Relaxed surfaces of TiRu5V2Ge2 (R-3m)

Miller indices refer to the conventional cell with roughly a = 4.2 Å, c = 26.1 Å. A slab's termination, or an adsorbate's site, needn't be the most stable one. Unless it was free, the lattice is the bulk crystal's, which may come from another functional.

A (0001) slab (4 Ge, 10 Ru, 2 Ti and 4 V atoms), relaxed in r2SCAN with the first 12 atoms held:
20
Lattice="4.2284 0 0 0 7.3478 0 0 0 22.5427" pbc="T T F"
Ru 2.114 3.629 6.422
Ru 0 7.304 6.422
V 0 2.403 7.049
V 2.114 6.077 7.048
Ru 2.114 1.183 7.907
Ru 0 4.856 7.907
V 2.114 3.629 8.667
V 0 7.303 8.667
Ru 0 2.405 9.585
Ru 2.114 6.079 9.585
Ge 2.114 1.182 10.445
Ge 0 4.855 10.445
Ru 2.114 3.63 11.225
Ru 0 7.304 11.225
Ti 0 2.405 12.388
Ti 2.114 6.079 12.388
Ru 2.114 1.181 12.948
Ru 0 4.855 12.948
Ge 2.114 3.629 13.78
Ge 0 7.303 13.78

A (0001) slab (4 Ge, 10 Ru, 2 Ti and 4 V atoms), relaxed in r2SCAN with the first 12 atoms held:
20
Lattice="4.2284 0 0 0 7.3478 0 0 0 22.5427" pbc="T T F"
Ge 2.114 3.629 6.211
Ge 0 7.303 6.211
Ru 2.114 1.181 7.056
Ru 0 4.855 7.056
Ti 0 2.405 7.622
Ti 2.114 6.079 7.622
Ru 2.114 3.63 8.744
Ru 0 7.304 8.744
Ge 2.114 1.182 9.598
Ge 0 4.855 9.598
Ru 0 2.405 10.458
Ru 2.114 6.079 10.458
V 2.114 3.63 11.285
V 0 7.303 11.285
Ru 2.114 1.182 12.119
Ru 0 4.856 12.119
V 0 2.406 12.959
V 2.114 6.08 12.959
Ru 2.114 3.634 13.569
Ru 0 7.308 13.569

A (0001) slab with N added as an adsorbate (8 Ge, 1 N, 20 Ru, 4 Ti and 8 V atoms), relaxed in r2SCAN with the first 24 atoms held:
41
Lattice="-8.4569 0 0 -4.2284 -7.3478 0 0 0 22.5427" pbc="T T F"
Ge -10.571 -3.719 6.211
Ge -6.343 -3.719 6.211
Ge -8.457 -0.045 6.211
Ge -4.228 -0.045 6.211
Ru -10.571 -6.167 7.056
Ru -6.343 -6.167 7.056
Ru -8.457 -2.493 7.056
Ru -4.228 -2.493 7.056
Ti -8.457 -4.943 7.622
Ti -4.228 -4.943 7.622
Ti -6.343 -1.269 7.622
Ti -2.114 -1.269 7.622
Ru -10.571 -3.718 8.744
Ru -6.343 -3.718 8.744
Ru -8.457 -0.044 8.744
Ru -4.228 -0.044 8.744
Ge -10.571 -6.166 9.598
Ge -6.343 -6.166 9.598
Ge -8.457 -2.492 9.598
Ge -4.228 -2.492 9.598
Ru -8.457 -4.943 10.458
Ru -4.228 -4.943 10.458
Ru -6.343 -1.269 10.458
Ru -2.114 -1.269 10.458
V -10.581 -3.759 11.31
V -6.333 -3.759 11.31
V -8.457 -0.091 11.27
V -4.228 -0.099 11.272
Ru -4.228 -2.489 12.036
Ru -10.549 -6.138 12.15
Ru -6.364 -6.138 12.15
Ru -8.457 -2.546 12.128
V -4.228 -5.176 12.992
V -8.457 -4.94 12.965
V -6.332 -1.305 12.982
V -2.125 -1.305 12.982
Ru -8.457 -7.29 13.587
Ru -8.457 -0.224 13.61
Ru -6.108 -3.453 13.664
Ru -2.349 -3.453 13.664
N -4.228 -3.943 14.283

A (0001) slab with N added as an adsorbate (8 Ge, 1 N, 20 Ru, 4 Ti and 8 V atoms, net moment 1.8 μB), relaxed in r2SCAN with the first 24 atoms held:
41
Lattice="-8.4569 0 0 -4.2284 -7.3478 0 0 0 22.5427" pbc="T T F"
Ge -10.571 -3.719 6.211
Ge -6.343 -3.719 6.211
Ge -8.457 -0.045 6.211
Ge -4.228 -0.045 6.211
Ru -10.571 -6.167 7.056
Ru -6.343 -6.167 7.056
Ru -8.457 -2.493 7.056
Ru -4.228 -2.493 7.056
Ti -8.457 -4.943 7.622
Ti -4.228 -4.943 7.622
Ti -6.343 -1.269 7.622
Ti -2.114 -1.269 7.622
Ru -10.571 -3.718 8.744
Ru -6.343 -3.718 8.744
Ru -8.457 -0.044 8.744
Ru -4.228 -0.044 8.744
Ge -10.571 -6.166 9.598
Ge -6.343 -6.166 9.598
Ge -8.457 -2.492 9.598
Ge -4.228 -2.492 9.598
Ru -8.457 -4.943 10.458
Ru -4.228 -4.943 10.458
Ru -6.343 -1.269 10.458
Ru -2.114 -1.269 10.458
V -10.571 -3.763 11.26
V -6.343 -3.763 11.266
V -8.47 -0.084 11.316
V -4.216 -0.084 11.316
Ru -6.343 -6.162 12.034
Ru -10.571 -6.227 12.137
Ru -8.429 -2.46 12.156
Ru -4.256 -2.46 12.156
V -8.459 -4.977 12.973
V -4.226 -4.977 12.973
V -2.114 -1.493 12.992
V -6.343 -1.274 12.975
Ru -10.571 -3.882 13.616
Ru -6.343 -3.722 13.587
Ru -8.211 -7.12 13.675
Ru -4.474 -7.12 13.675
N -2.114 -0.272 14.296

A (0001) slab (8 Ge, 20 Ru, 4 Ti and 8 V atoms, net moment 3.1 μB), relaxed in r2SCAN with the first 24 atoms held:
40
Lattice="-8.4569 0 0 -4.2284 -7.3478 0 0 0 22.5427" pbc="T T F"
Ge -10.571 -3.719 6.211
Ge -6.343 -3.719 6.211
Ge -8.457 -0.045 6.211
Ge -4.228 -0.045 6.211
Ru -10.571 -6.167 7.056
Ru -6.343 -6.167 7.056
Ru -8.457 -2.493 7.056
Ru -4.228 -2.493 7.056
Ti -8.457 -4.943 7.622
Ti -4.228 -4.943 7.622
Ti -6.343 -1.269 7.622
Ti -2.114 -1.269 7.622
Ru -10.571 -3.718 8.744
Ru -6.343 -3.718 8.744
Ru -8.457 -0.044 8.744
Ru -4.228 -0.044 8.744
Ge -10.571 -6.166 9.598
Ge -6.343 -6.166 9.598
Ge -8.457 -2.492 9.598
Ge -4.228 -2.492 9.598
Ru -8.457 -4.943 10.458
Ru -4.228 -4.943 10.458
Ru -6.343 -1.269 10.458
Ru -2.114 -1.269 10.458
V -10.571 -3.721 11.288
V -6.343 -3.721 11.288
V -8.457 -0.047 11.288
V -4.228 -0.047 11.288
Ru -10.571 -6.168 12.112
Ru -6.343 -6.167 12.112
Ru -8.457 -2.494 12.112
Ru -4.229 -2.494 12.112
V -8.457 -4.947 12.973
V -4.229 -4.947 12.973
V -6.343 -1.274 12.973
V -2.114 -1.274 12.973
Ru -10.571 -3.712 13.575
Ru -6.343 -3.712 13.575
Ru -8.457 -0.038 13.574
Ru -4.228 -0.038 13.574
